Relaxed surfaces of Sc5O7 (P-1)

Miller indices refer to the conventional cell with roughly a = 5.4 Å, b = 5.4 Å, c = 5.4 Å, alpha = 99.6°, beta = 99.6°, gamma = 99.6°. A slab's termination, or an adsorbate's site, needn't be the most stable one. Unless it was free, the lattice is the bulk crystal's, which may come from another functional.

A (2-11) slab (35 O and 25 Sc atoms), relaxed in r2SCAN:
60
Lattice="6.8099 0 0 1.6342 9.6109 0 0 0 24.3103" pbc="T T F"
O 3.31 3.403 7.285
O 2.428 7.346 7.323
Sc 4.288 1.598 7.632
Sc 7.206 7.047 7.63
O 2.238 0.904 7.723
Sc 1.347 2.842 7.734
O 6.291 8.981 7.7
O 1.118 4.999 7.787
Sc 3.195 5.414 7.775
O 5.022 6.454 7.777
Sc 4.162 8.406 7.802
O 6.185 2.292 7.868
O 4.233 1.421 9.649
O 7.047 7.007 9.637
Sc 2.124 0.873 9.871
Sc 6.072 2.364 9.926
O 1.407 2.909 9.861
Sc 1.036 5.054 9.885
O 3.041 5.66 9.89
Sc 5.015 6.353 9.928
O 4.539 8.473 9.887
Sc 6.68 9.055 9.904
O 6.853 0.394 10.117
O 5.829 4.426 10.088
O 2.095 0.876 11.987
O 1.035 4.911 11.973
Sc 1.8 2.914 12.143
O 4.989 6.376 12.138
Sc 4.581 8.563 12.084
Sc 0.086 0.212 12.226
O 6.488 2.399 12.172
Sc 5.738 4.388 12.155
Sc 2.866 5.862 12.168
O 6.555 9.193 12.155
O 3.632 3.865 12.337
O 2.572 7.9 12.324
O 5.647 4.35 14.222
O 4.623 8.382 14.193
O 0.128 0.303 14.423
Sc 6.461 2.423 14.383
O 1.625 3.116 14.42
Sc 3.631 3.722 14.426
O 3.26 5.867 14.45
Sc 5.404 6.412 14.384
Sc 2.543 7.903 14.439
Sc 6.431 9.332 14.406
O 4.43 1.768 14.674
O 7.243 7.355 14.661
O 5.292 6.484 16.442
Sc 0.504 0.37 16.508
O 6.455 2.322 16.533
Sc 1.472 3.361 16.535
O 3.549 3.777 16.523
Sc 3.319 5.934 16.576
O 2.428 7.872 16.587
O 6.82 9.406 16.61
Sc 4.271 1.729 16.68
Sc 7.189 7.178 16.678
O 2.238 1.43 16.987
O 1.357 5.373 17.025
